Relaxed surfaces of NaSnP (R-3m)

Miller indices refer to the conventional cell with roughly a = 4.2 Å, c = 26.9 Å. A slab's termination, or an adsorbate's site, needn't be the most stable one. Unless it was free, the lattice is the bulk crystal's, which may come from another functional.

A (0001) slab (4 Na, 4 P and 4 Sn atoms), relaxed in r2SCAN+rVV10:
12
Lattice="4.2113 0 0 -2.1056 3.6471 0 0 0 31.4113" pbc="T T F"
Na 0 0 7.331
P 0 2.431 8.689
Sn 2.106 1.216 9.966
Sn 0 0 12.198
P 0 2.431 13.494
Na 2.106 1.216 14.777
Na 0 2.431 16.634
P 2.106 1.216 17.918
Sn 0 0 19.213
Sn 0 2.431 21.445
P 2.106 1.216 22.723
Na 0 0 24.08

A (10-11) slab (10 Na, 10 P and 10 Sn atoms), relaxed in r2SCAN+rVV10:
30
Lattice="4.2113 0 0 -2.1056 9.3071 0 0 0 31.9826" pbc="T T F"
Na 0 6.993 7.287
Sn 2.106 0.826 7.896
P 0 2.27 8.594
Na 2.106 4.045 9.218
P 2.106 6.879 9.193
Sn 0 8.219 10.201
Sn 0 1.441 11.1
Na 2.106 5.902 11.71
P 2.106 2.876 12.068
P 0 7.42 12.736
Na 0 4.283 13.108
Sn 2.106 8.865 13.767
Sn 2.106 1.903 14.611
Na 0 6.438 15.293
P 0 3.334 15.688
P 2.106 7.879 16.295
Na 2.106 4.774 16.69
Sn 2.106 0.003 17.371
Sn 0 2.347 18.216
Na 2.106 6.929 18.875
P 2.106 3.793 19.247
P 0 8.337 19.914
Na 0 5.311 20.273
Sn 0 0.464 20.883
Sn 2.106 2.993 21.782
P 0 4.333 22.79
Na 0 7.167 22.764
P 2.106 8.943 23.389
Sn 2.106 1.08 24.086
Na 2.106 4.219 24.695
